Relaxed structures: Pnma Ni2Si(101) on I4/mmm RbAgO(110)

4 cells of Ni2Si(101) on 3 of RbAgO(110), with [12-1] along [1-13]; the film is strained by +0.8% and −4.7% in the plane and +3.0% along its normal. The learned potential PET-MAD placed the film on the substrate, for up to three pairs of terminations. DFT then relaxed up to 6 Å on each side of the interface, with the rest of the substrate held and the rest of the film rigid, and the same atoms of each slab alone.

The interface (36 Ag, 96 Ni, 36 O, 36 Rb and 48 Si atoms), relaxed in r2SCAN+rVV10:
252
Lattice="8.6185 7.0481 0 -8.6185 7.0481 0 0 0 44.8" pbc="T T F"
Rb 0.003 2.295 6.504
Rb -2.866 4.753 6.505
Rb 2.879 4.753 6.505
Rb -2.87 9.343 6.504
Rb 2.876 9.343 6.504
Rb 0.006 11.801 6.505
O -5.738 4.995 6.833
O 0.008 4.995 6.833
O 5.753 4.995 6.833
Ag -5.743 7.048 6.811
Ag 0.003 7.048 6.811
Ag 5.749 7.048 6.811
O -5.744 9.101 6.837
O 0.002 9.101 6.837
O 5.747 9.101 6.837
Ag -5.74 4.983 8.879
Ag 0.005 4.983 8.879
Ag 5.751 4.983 8.879
Ag -5.744 9.119 8.881
Ag 0.002 9.119 8.881
Ag 5.747 9.119 8.881
O -5.746 5.002 10.927
O 0 5.002 10.927
O 5.746 5.002 10.927
Ag -5.746 7.048 10.937
Ag 0 7.048 10.937
Ag 5.746 7.048 10.937
O -5.746 9.094 10.927
O 0 9.094 10.927
O 5.746 9.094 10.927
Rb 0 2.209 11.09
Rb -2.873 4.84 11.09
Rb 2.873 4.84 11.09
Rb -2.873 9.257 11.09
Rb 2.873 9.257 11.09
Rb 0 11.888 11.09
Rb -5.746 4.84 13.721
Rb 0 4.84 13.721
Rb 5.746 4.84 13.721
Rb -5.746 9.257 13.721
Rb 0 9.257 13.721
Rb 5.746 9.257 13.721
Ag 0 0 13.874
O 0 2.046 13.883
O -2.873 5.002 13.883
O 2.873 5.002 13.883
Ag -2.873 7.048 13.874
Ag 2.873 7.048 13.874
O -2.873 9.094 13.883
O 2.873 9.094 13.883
O 0 12.05 13.883
Ag 0 2.055 15.929
Ag -2.873 4.993 15.929
Ag 2.873 4.993 15.929
Ag -2.873 9.104 15.929
Ag 2.873 9.104 15.929
Ag 0 12.041 15.929
Ag 0 0 17.985
O 0 2.046 17.975
O -2.873 5.002 17.975
O 2.873 5.002 17.975
Ag -2.873 7.048 17.985
Ag 2.873 7.048 17.985
O -2.873 9.094 17.975
O 2.873 9.094 17.975
O 0 12.05 17.975
Rb -5.746 4.84 18.138
Rb 0 4.84 18.138
Rb 5.746 4.84 18.138
Rb -5.746 9.257 18.138
Rb 0 9.257 18.138
Rb 5.746 9.257 18.138
O 5.744 8.987 20.735
Rb 0 2.209 20.769
Rb -2.873 4.84 20.769
Rb 2.873 4.84 20.769
Ag 5.745 6.934 20.824
Rb -2.873 9.257 20.769
Rb 2.873 9.257 20.769
Rb 0 11.888 20.769
O 5.744 4.904 20.984
Ag -5.744 7.086 20.985
Ag 0.01 7.071 20.952
O -5.763 9.129 21.005
O 0.01 9.114 21.009
O -5.729 5.04 21.098
O 0.001 5.028 21.056
Ag 5.671 8.901 22.761
Ag 5.84 4.822 23.046
Ag -0.007 5.288 23.132
Ag -0.085 8.977 23.089
Ag -5.886 9.065 23.081
Ag -5.718 5.348 23.168
Rb 2.948 5.111 24.714
O 5.59 8.87 24.745
Rb 2.884 9.291 24.72
Rb -2.861 4.661 24.802
Rb -3.032 8.947 24.805
Rb -0.002 11.806 24.805
Rb -0.334 2.429 24.857
Ag -6.795 7.224 24.976
Ag 5.788 6.829 25.078
O -2.721 11.726 25.13
O 2.868 2.464 25.17
O -0.148 9.236 25.214
O -5.493 5.08 25.283
O -0.033 5.126 25.265
Ag -0.082 7.19 25.324
Si -5.964 9.142 26.779
Si -5.686 5.554 26.878
Ni -2.164 11.011 27.094
Ni 0.028 5.396 27.215
Ni -0.132 9.18 27.219
Ni -1.862 7.23 27.38
Ni 6.62 7.315 27.45
Ni -1.998 4.048 27.531
Ni -7.056 7.296 27.599
Ni 1.558 7.313 27.706
Ni -0.363 12.639 27.738
Ni -0.421 2.123 27.781
Si 2.843 5.516 27.785
Si 2.698 9.163 27.782
Ni 1.59 3.702 27.856
Ni -4.619 7.565 27.914
Ni 1.577 11.05 27.858
Ni 4.02 3.574 28.006
Ni -4.571 3.872 28.095
Si -3.287 5.721 28.064
Ni 4.073 7.395 28.054
Si 5.698 9.189 28.147
Si 5.519 5.571 28.205
Si -2.777 9.114 28.187
Si -0.532 10.767 28.884
Si -0.361 7.313 28.984
Si -0.349 0.316 29.074
Si -0.391 3.937 29.071
Ni 1.147 9.113 29.444
Ni 1.317 2.006 29.499
Ni 1.251 5.59 29.487
Ni 1.322 12.716 29.526
Ni -2.724 10.882 29.742
Ni -2.721 7.315 29.761
Ni 5.912 7.376 29.816
Ni 4.006 9.135 29.84
Ni -2.728 3.877 29.864
Ni -4.654 5.616 29.88
Ni 3.957 5.589 29.88
Ni -4.572 9.096 29.872
Si 2.623 3.787 30.033
Si -5.975 7.376 29.974
Si 2.591 7.387 30.034
Si 2.58 10.884 30.039
Ni -1.037 12.616 30.323
Ni -1.025 2.1 30.385
Ni -1.039 5.626 30.448
Ni -1.113 9.081 30.368
Ni 0.554 10.869 31.12
Ni 0.62 3.832 31.204
Ni -7.999 7.364 31.23
Ni 0.591 7.37 31.193
Si -3.055 5.596 31.485
Si 5.601 5.609 31.454
Si -3.049 9.113 31.513
Si 5.596 9.13 31.471
Ni -4.454 3.824 31.723
Ni 4.197 3.847 31.723
Ni -4.443 7.354 31.72
Ni 4.183 7.372 31.718
Ni 2.286 2.079 31.819
Ni -6.369 5.585 31.836
Ni 2.263 5.604 31.816
Ni 2.239 9.134 31.792
Ni -1.777 3.838 32.233
Ni -1.788 7.352 32.231
Ni 6.84 7.359 32.22
Ni -1.792 10.89 32.214
Si -0.069 9.132 32.428
Si -0.074 12.63 32.412
Si -0.047 2.076 32.451
Si -0.025 5.599 32.468
Si 2.48 3.841 33.262
Si -6.138 7.365 33.262
Si 2.48 7.365 33.262
Si 2.48 10.889 33.262
Ni -4.41 5.6 33.498
Ni 4.209 5.6 33.498
Ni -4.41 9.124 33.498
Ni 4.209 9.124 33.498
Ni 0.155 0.311 33.906
Ni 0.155 3.835 33.906
Ni 0.155 7.359 33.906
Ni 0.155 10.883 33.906
Ni -1.739 2.069 33.988
Ni -1.739 5.593 33.988
Ni -1.739 9.117 33.988
Ni -1.739 12.642 33.988
Si -3.139 3.835 34.187
Si -3.139 7.359 34.187
Si 5.48 7.359 34.187
Si -3.139 10.883 34.187
Ni 1.836 2.076 34.511
Ni -6.783 5.6 34.511
Ni 1.836 5.6 34.511
Ni 1.836 9.124 34.511
Ni 3.494 3.837 35.302
Ni -5.124 7.361 35.302
Ni 3.494 7.361 35.302
Ni 3.494 10.885 35.302
Si -0.172 2.075 35.702
Si -0.172 5.599 35.702
Si -0.172 9.123 35.702
Si -0.172 12.647 35.702
Ni -1.565 3.836 35.843
Ni -1.565 7.361 35.843
Ni 7.054 7.361 35.843
Ni -1.565 10.885 35.843
Ni -3.457 5.598 35.89
Ni 5.162 5.598 35.89
Ni -3.457 9.123 35.89
Ni 5.162 9.123 35.89
Ni 1.162 3.837 36.181
Ni -7.457 7.361 36.181
Ni 1.162 7.361 36.181
Ni 1.162 10.885 36.181
Si -5.758 5.6 36.653
Si 2.86 5.6 36.653
Si -5.758 9.124 36.653
Si 2.86 9.124 36.653
Si -3.185 3.837 37.524
Si -3.185 7.361 37.524
Si 5.434 7.361 37.524
Si -3.185 10.885 37.524
Ni -1.635 2.075 37.644
Ni -1.635 5.599 37.644
Ni -1.635 9.123 37.644
Ni -1.635 12.647 37.644
Ni 0.934 2.075 37.929
Ni 0.934 5.599 37.929
Ni 0.934 9.123 37.929
Ni 0.934 12.647 37.929
Si -0.336 0.313 38.134
Si -0.336 3.837 38.134
Ni 2.755 3.838 38.05
Ni -5.863 7.362 38.05
Si -0.336 7.361 38.134
Ni 2.755 7.362 38.05
Si -0.336 10.885 38.134
Ni 2.755 10.886 38.05
Ni -4.195 5.599 38.338
Ni 4.424 5.599 38.338
Ni -4.195 9.123 38.338
Ni 4.424 9.123 38.338

The strained slab of Pnma Ni2Si(101) alone (96 Ni and 48 Si atoms), relaxed in r2SCAN+rVV10:
144
Lattice="8.6185 7.0481 0 -8.6185 7.0481 0 0 0 24" pbc="T T F"
Ni -2.063 3.82 6.485
Si -6.233 5.591 6.474
Si 2.39 5.591 6.479
Ni -2.064 7.362 6.485
Ni 6.555 7.363 6.485
Ni -2.063 10.867 6.485
Ni -0.334 5.591 6.745
Si -5.741 9.114 6.698
Si 2.877 9.116 6.698
Ni -0.334 12.639 6.745
Ni -0.45 2.068 6.832
Ni -0.451 9.115 6.832
Ni 1.421 3.705 6.87
Ni -7.199 7.478 6.869
Ni 1.42 7.477 6.87
Ni 1.419 10.753 6.868
Ni -4.691 4.005 7.148
Ni 3.929 4.002 7.148
Ni -4.691 7.177 7.148
Ni 3.929 7.181 7.148
Si -3.211 9.114 7.133
Si 5.407 9.116 7.133
Si -2.931 5.591 7.383
Si 5.687 5.591 7.381
Si -0.497 3.838 8.172
Si -0.497 7.344 8.172
Si 8.121 7.345 8.172
Si -0.497 10.886 8.172
Ni 1.266 5.591 8.599
Ni 1.267 12.639 8.598
Ni 1.263 2.067 8.66
Ni 1.263 9.116 8.66
Ni -2.793 3.785 8.921
Ni -2.793 7.397 8.921
Ni 5.825 7.397 8.921
Ni -4.696 9.115 8.934
Ni 3.922 9.116 8.934
Ni -2.793 10.833 8.921
Ni -4.683 5.591 9.004
Ni 3.936 5.591 9.002
Si 2.554 3.834 9.176
Si -6.064 7.348 9.177
Si 2.554 7.349 9.176
Si 2.554 10.883 9.177
Ni -1.079 2.067 9.532
Ni -1.12 5.591 9.507
Ni -1.079 9.115 9.532
Ni -1.119 12.639 9.507
Ni 0.538 3.844 10.328
Ni -8.081 7.338 10.328
Ni 0.537 7.338 10.328
Ni 0.537 10.892 10.328
Si -3.101 5.59 10.604
Si 5.517 5.59 10.602
Si -3.1 9.115 10.587
Si 5.519 9.114 10.587
Ni -4.494 3.824 10.86
Ni 4.124 3.824 10.859
Ni -4.494 7.359 10.86
Ni 4.124 7.359 10.859
Ni 2.204 2.069 10.961
Ni -6.416 5.593 10.961
Ni 2.202 5.593 10.961
Ni 2.204 9.117 10.961
Ni -1.852 3.824 11.357
Ni -1.852 7.354 11.357
Ni 6.766 7.354 11.357
Ni -1.852 10.872 11.357
Si -0.108 2.066 11.581
Si -0.125 5.59 11.584
Si -0.108 9.114 11.581
Si -0.126 12.639 11.584
Si 2.412 3.833 12.4
Si -6.206 7.357 12.4
Si 2.412 7.357 12.4
Si 2.412 10.881 12.4
Ni -4.478 5.593 12.635
Ni 4.141 5.593 12.635
Ni -4.478 9.117 12.635
Ni 4.141 9.117 12.635
Ni 0.087 0.303 13.043
Ni 0.087 3.827 13.043
Ni 0.087 7.351 13.043
Ni 0.087 10.875 13.043
Ni -1.807 2.062 13.126
Ni -1.807 5.586 13.126
Ni 6.812 5.586 13.126
Ni -1.807 9.11 13.126
Si -3.207 3.827 13.324
Si -3.207 7.351 13.324
Si 5.412 7.351 13.324
Si -3.207 10.875 13.324
Ni 1.768 2.068 13.648
Ni 1.768 5.592 13.648
Ni 1.768 9.116 13.648
Ni 1.768 12.64 13.648
Ni 3.426 3.83 14.439
Ni -5.192 7.354 14.439
Ni 3.426 7.354 14.439
Ni 3.426 10.878 14.439
Si -0.24 2.067 14.84
Si -0.24 5.591 14.84
Si -0.24 9.115 14.84
Si -0.24 12.639 14.84
Ni -1.633 3.829 14.98
Ni -3.525 5.591 15.027
Ni 5.093 5.591 15.027
Ni -1.633 7.353 14.98
Ni 6.986 7.353 14.98
Ni -3.525 9.115 15.027
Ni 5.093 9.115 15.027
Ni -1.633 10.877 14.98
Ni 1.094 3.829 15.319
Ni -7.524 7.353 15.319
Ni 1.094 7.353 15.319
Ni 1.094 10.877 15.319
Si -5.826 5.592 15.79
Si 2.792 5.592 15.79
Si -5.826 9.116 15.79
Si 2.792 9.116 15.79
Si -3.253 3.829 16.662
Si -3.253 7.354 16.662
Si 5.366 7.354 16.662
Si -3.253 10.878 16.662
Ni -1.703 2.067 16.781
Ni -1.703 5.591 16.781
Ni -1.703 9.115 16.781
Ni -1.703 12.639 16.781
Ni 0.866 2.067 17.066
Ni 0.866 5.591 17.066
Ni 0.866 9.115 17.066
Ni 0.866 12.639 17.066
Ni 2.687 3.83 17.188
Ni -5.931 7.354 17.188
Ni 2.687 7.354 17.188
Ni 2.687 10.878 17.188
Si -0.404 3.829 17.271
Si -0.404 7.353 17.271
Si 8.215 7.353 17.271
Si -0.404 10.877 17.271
Ni -4.263 5.591 17.475
Ni 4.356 5.592 17.475
Ni -4.263 9.116 17.475
Ni 4.356 9.116 17.475

The interface (36 Ag, 96 Ni, 36 O, 36 Rb and 48 Si atoms), relaxed in r2SCAN+rVV10:
252
Lattice="8.6185 7.0481 0 -8.6185 7.0481 0 0 0 46.08" pbc="T T F"
Rb 0.003 2.295 6.899
Rb -2.866 4.753 6.9
Rb 2.879 4.753 6.9
Rb -2.87 9.343 6.899
Rb 2.876 9.343 6.899
Rb 0.006 11.801 6.9
O -5.738 4.995 7.228
O 0.008 4.995 7.228
O 5.753 4.995 7.228
Ag -5.743 7.048 7.206
Ag 0.003 7.048 7.206
Ag 5.749 7.048 7.206
O -5.744 9.101 7.232
O 0.002 9.101 7.232
O 5.747 9.101 7.232
Ag -5.74 4.983 9.274
Ag 0.005 4.983 9.274
Ag 5.751 4.983 9.274
Ag -5.744 9.119 9.276
Ag 0.002 9.119 9.276
Ag 5.747 9.119 9.276
O -5.746 5.002 11.322
O 0 5.002 11.322
O 5.746 5.002 11.322
Ag -5.746 7.048 11.332
Ag 0 7.048 11.332
Ag 5.746 7.048 11.332
O -5.746 9.094 11.322
O 0 9.094 11.322
O 5.746 9.094 11.322
Rb 0 2.209 11.485
Rb -2.873 4.84 11.485
Rb 2.873 4.84 11.485
Rb -2.873 9.257 11.485
Rb 2.873 9.257 11.485
Rb 0 11.888 11.485
Rb -5.746 4.84 14.116
Rb 0 4.84 14.116
Rb 5.746 4.84 14.116
Rb -5.746 9.257 14.116
Rb 0 9.257 14.116
Rb 5.746 9.257 14.116
Ag 0 0 14.269
O 0 2.046 14.279
O -2.873 5.002 14.279
O 2.873 5.002 14.279
Ag -2.873 7.048 14.269
Ag 2.873 7.048 14.269
O -2.873 9.094 14.279
O 2.873 9.094 14.279
O 0 12.05 14.279
Ag 0 2.055 16.325
Ag -2.873 4.993 16.325
Ag 2.873 4.993 16.325
Ag -2.873 9.104 16.325
Ag 2.873 9.104 16.325
Ag 0 12.041 16.325
Ag 0 0 18.38
O 0 2.046 18.37
O -2.873 5.002 18.37
O 2.873 5.002 18.37
Ag -2.873 7.048 18.38
Ag 2.873 7.048 18.38
O -2.873 9.094 18.37
O 2.873 9.094 18.37
O 0 12.05 18.37
Rb -5.746 4.84 18.533
Rb 0 4.84 18.533
Rb 5.746 4.84 18.533
Rb -5.746 9.257 18.533
Rb 0 9.257 18.533
Rb 5.746 9.257 18.533
Ag -5.749 7.047 21.103
Rb 0 2.209 21.164
Rb -2.873 4.84 21.164
Rb 2.873 4.84 21.164
O -5.752 5.004 21.181
O 0.006 5.006 21.199
Ag -0.003 7.047 21.176
O -5.752 9.091 21.183
O 0.007 9.089 21.2
Rb -2.873 9.257 21.164
Rb 2.873 9.257 21.164
Rb 0 11.888 21.164
O 5.747 5.009 21.792
Ag 5.751 7.045 21.771
O 5.748 9.08 21.794
Ag 0.044 5.048 23.246
Ag -5.713 5.189 23.232
Ag -5.714 8.897 23.234
Ag 0.043 9.041 23.247
Ag 5.714 5.069 23.856
Ag 5.715 9.009 23.859
Rb -2.846 5.057 24.946
Rb -2.847 9.018 24.946
O -0.007 4.972 25.244
O -5.624 5.21 25.219
O -5.626 8.864 25.221
O -0.007 9.107 25.245
Rb 0.247 2.187 25.357
Rb 0.249 11.891 25.358
Rb 2.727 4.533 25.581
Ag 0.029 7.04 25.595
Rb 2.728 9.542 25.581
Ag 6.132 7.035 25.836
O 5.66 4.668 25.971
O 5.662 9.402 25.974
Ag -5.499 7.035 26.491
Si 5.555 5.091 27.589
Si 5.554 8.975 27.59
Si -2.906 5.309 28.049
Si -2.906 8.754 28.048
Ni -1.259 7.032 28.109
Ni 7.41 7.032 28.088
Ni -1.248 3.578 28.21
Ni -1.248 10.486 28.209
Ni 1.45 7.032 28.386
Ni 1.368 3.473 28.515
Ni 3.407 5.232 28.533
Ni -5.157 5.317 28.482
Si 0.141 5.283 28.546
Ni -7.229 7.032 28.465
Ni -5.157 8.748 28.482
Si 0.141 8.781 28.547
Ni 3.407 8.832 28.533
Ni 1.368 10.59 28.515
Si 0.054 1.728 28.65
Ni 5.088 7.032 28.724
Si 0.054 12.335 28.651
Ni -3.528 3.51 29.117
Ni -3.528 10.555 29.115
Ni -3.461 7.032 29.294
Ni -1.961 1.736 29.761
Ni -1.961 12.327 29.76
Si 3.093 7.032 29.916
Si 3.034 3.477 29.972
Ni -1.78 5.266 30.045
Si -5.568 7.032 29.986
Ni -1.781 8.797 30.044
Si 3.034 10.587 29.973
Ni 1.656 1.718 30.338
Ni 1.658 5.27 30.318
Ni 1.658 8.793 30.319
Ni 1.656 12.346 30.338
Ni -0.226 3.438 30.536
Ni -0.135 7.032 30.459
Ni 8.305 7.032 30.526
Ni -0.227 10.626 30.535
Ni 4.303 5.266 30.942
Ni 4.303 8.797 30.942
Ni -4.274 5.245 30.956
Si 5.927 7.032 30.953
Ni -4.274 8.82 30.956
Si -2.53 3.454 31.154
Si -2.531 10.609 31.153
Si -2.42 7.032 31.278
Si 0.056 5.258 31.928
Si 0.056 8.805 31.928
Si 0.083 1.718 31.97
Si 0.083 12.344 31.97
Ni 1.826 3.51 32.113
Ni -6.804 7.032 32.126
Ni 1.832 7.032 32.103
Ni 1.826 10.553 32.113
Ni -2.244 5.228 32.643
Ni 6.384 5.338 32.563
Ni 6.384 8.725 32.563
Ni -2.244 8.836 32.643
Ni -4.167 3.495 32.716
Ni -4.172 7.032 32.702
Ni 4.45 7.032 32.694
Ni -4.167 10.569 32.716
Si -5.576 5.266 32.894
Si 3.036 5.276 32.902
Si -5.576 8.798 32.894
Si 3.036 8.788 32.902
Ni -0.578 3.485 33.217
Ni -0.579 7.031 33.198
Ni -0.578 10.577 33.218
Ni 8.055 7.031 33.254
Ni 1.049 1.743 34.037
Ni 1.049 5.267 34.037
Ni 1.049 8.791 34.037
Ni 1.049 12.315 34.037
Si -2.588 3.509 34.357
Si -2.588 7.033 34.357
Si 6.031 7.033 34.357
Si -2.588 10.557 34.357
Ni -3.978 5.271 34.526
Ni 4.641 5.271 34.526
Ni -3.978 8.795 34.526
Ni 4.641 8.795 34.526
Ni 2.721 3.509 34.577
Ni -5.897 7.033 34.577
Ni 2.721 7.033 34.577
Ni 2.721 10.557 34.577
Ni -1.335 1.747 35.053
Ni -1.335 5.271 35.053
Ni -1.335 8.795 35.053
Ni -1.335 12.319 35.053
Si 0.413 3.506 35.312
Si -8.206 7.031 35.312
Si 0.413 7.031 35.312
Si 0.413 10.555 35.312
Si -5.734 5.271 36.008
Si 2.884 5.271 36.008
Si -5.734 8.795 36.008
Si 2.884 8.795 36.008
Ni -3.978 3.51 36.28
Ni -3.978 7.034 36.28
Ni 4.641 7.034 36.28
Ni -3.978 10.558 36.28
Ni 0.559 1.745 36.746
Ni 0.559 5.269 36.746
Ni 0.559 8.793 36.746
Ni 0.559 12.317 36.746
Ni -1.294 3.51 36.854
Ni -1.294 7.034 36.854
Ni 7.324 7.034 36.854
Ni -1.294 10.558 36.854
Ni 2.217 3.508 37.237
Si -2.672 5.272 37.181
Si 5.946 5.272 37.181
Ni -6.401 7.032 37.237
Ni 2.217 7.032 37.237
Si -2.672 8.796 37.181
Si 5.946 8.796 37.181
Ni 2.217 10.556 37.237
Ni -4.734 5.271 38.068
Ni 3.885 5.271 38.068
Ni -4.734 8.795 38.068
Ni 3.885 8.795 38.068
Si 0.285 3.511 38.609
Si -8.334 7.035 38.609
Si 0.285 7.035 38.609
Si 0.285 10.559 38.609
Ni -1.041 1.749 38.727
Ni -3.062 3.508 38.657
Ni -1.041 5.273 38.727
Ni -3.062 7.032 38.657
Ni 5.557 7.032 38.657
Ni -1.041 8.797 38.727
Ni -3.062 10.556 38.657
Ni -1.041 12.321 38.727
Ni 1.657 1.748 39.033
Ni 1.657 5.272 39.033
Ni 1.657 8.796 39.033
Ni 1.657 12.32 39.033
Si 3.295 3.51 39.324
Si -5.323 7.034 39.324
Si 3.295 7.034 39.324
Si 3.295 10.558 39.324

The strained slab of Pnma Ni2Si(101) alone (96 Ni and 48 Si atoms), relaxed in r2SCAN+rVV10:
144
Lattice="8.6185 7.0481 0 -8.6185 7.0481 0 0 0 25.6" pbc="T T F"
Si -2.905 5.261 7.096
Si 5.714 5.261 7.096
Si -2.904 8.785 7.096
Si 5.714 8.785 7.096
Ni -1.268 3.499 7.323
Ni -1.267 7.022 7.323
Ni 7.351 7.023 7.323
Ni -1.267 10.547 7.323
Ni 1.416 3.499 7.612
Ni -7.203 7.024 7.612
Ni 1.415 7.022 7.612
Ni 1.415 10.547 7.611
Si 0.1 1.737 7.706
Ni -5.137 5.261 7.702
Si 0.1 5.261 7.706
Ni 3.482 5.261 7.702
Ni -5.136 8.785 7.702
Si 0.1 8.785 7.704
Ni 3.482 8.785 7.702
Si 0.1 12.309 7.704
Ni -3.481 3.499 8.343
Ni -3.481 7.023 8.343
Ni 5.138 7.023 8.343
Ni -3.48 10.547 8.344
Si 3.05 3.499 9.14
Si -5.569 7.023 9.139
Si 3.05 7.023 9.139
Si 3.05 10.547 9.139
Ni -1.811 1.737 9.159
Ni -1.811 5.261 9.159
Ni -1.811 8.785 9.159
Ni -1.811 12.309 9.159
Ni 1.654 1.737 9.464
Ni 1.654 5.261 9.464
Ni 1.653 8.785 9.463
Ni 1.653 12.309 9.463
Ni -0.177 3.499 9.665
Ni -0.177 7.022 9.665
Ni 8.442 7.023 9.665
Ni -0.176 10.547 9.665
Ni -4.28 5.261 10.139
Ni 4.339 5.261 10.139
Ni -4.28 8.785 10.139
Ni 4.338 8.785 10.139
Si -2.501 3.499 10.376
Si -2.501 7.023 10.376
Si 6.118 7.023 10.376
Si -2.5 10.547 10.376
Si 0.068 1.736 11.107
Si 0.068 5.26 11.107
Si 0.068 8.784 11.107
Si 0.068 12.309 11.107
Ni 1.833 3.499 11.275
Ni -6.786 7.022 11.274
Ni 1.833 7.023 11.274
Ni 1.833 10.547 11.274
Ni -2.246 5.261 11.82
Ni 6.373 5.261 11.82
Ni -2.246 8.785 11.82
Ni 6.373 8.785 11.82
Ni -4.183 3.499 11.892
Ni -4.183 7.023 11.892
Ni 4.436 7.023 11.892
Ni -4.183 10.547 11.892
Si -5.593 5.261 12.079
Si 3.026 5.261 12.079
Si -5.593 8.785 12.079
Si 3.026 8.785 12.079
Ni -0.578 3.498 12.388
Ni -0.578 7.022 12.388
Ni 8.041 7.022 12.388
Ni -0.578 10.546 12.388
Ni 1.032 1.734 13.218
Ni 1.032 5.258 13.218
Ni 1.032 8.782 13.218
Ni 1.031 12.306 13.218
Si -2.606 3.5 13.538
Si -2.606 7.024 13.538
Si 6.013 7.024 13.538
Si -2.606 10.548 13.538
Ni -3.996 5.262 13.707
Ni 4.623 5.262 13.707
Ni -3.996 8.786 13.707
Ni 4.623 8.786 13.707
Ni 2.703 3.5 13.758
Ni -5.915 7.024 13.758
Ni 2.703 7.024 13.758
Ni 2.703 10.548 13.758
Ni -1.353 1.738 14.233
Ni -1.353 5.262 14.233
Ni -1.353 8.786 14.233
Ni -1.353 12.31 14.233
Si 0.395 3.498 14.493
Si -8.224 7.022 14.493
Si 0.395 7.022 14.493
Si 0.395 10.546 14.493
Si -5.752 5.262 15.188
Si 2.866 5.262 15.188
Si -5.752 8.786 15.188
Si 2.866 8.786 15.188
Ni -3.996 3.501 15.461
Ni -3.996 7.025 15.461
Ni 4.623 7.025 15.461
Ni -3.996 10.55 15.461
Ni 0.541 1.736 15.927
Ni 0.541 5.26 15.927
Ni 0.541 8.784 15.927
Ni 0.541 12.308 15.927
Ni -1.312 3.501 16.035
Ni -1.312 7.025 16.035
Ni 7.307 7.025 16.035
Ni -1.312 10.549 16.035
Ni 2.199 3.499 16.418
Si -2.69 5.263 16.362
Si 5.928 5.263 16.362
Ni -6.419 7.023 16.418
Ni 2.199 7.023 16.418
Si -2.69 8.787 16.362
Si 5.928 8.787 16.362
Ni 2.199 10.547 16.418
Ni -4.751 5.262 17.249
Ni 3.867 5.262 17.249
Ni -4.752 8.786 17.249
Ni 3.867 8.786 17.249
Ni -3.079 3.499 17.838
Si 0.267 3.502 17.79
Si -8.351 7.026 17.79
Ni -3.079 7.023 17.838
Si 0.267 7.026 17.79
Ni 5.539 7.023 17.838
Ni -3.079 10.547 17.838
Si 0.267 10.55 17.79
Ni -1.059 1.74 17.908
Ni -1.059 5.264 17.908
Ni -1.059 8.788 17.908
Ni -1.059 12.312 17.908
Ni 1.639 1.739 18.214
Ni 1.639 5.263 18.214
Ni 1.639 8.787 18.214
Ni 1.639 12.312 18.214
Si 3.278 3.501 18.505
Si -5.341 7.025 18.505
Si 3.278 7.025 18.505
Si 3.278 10.549 18.505
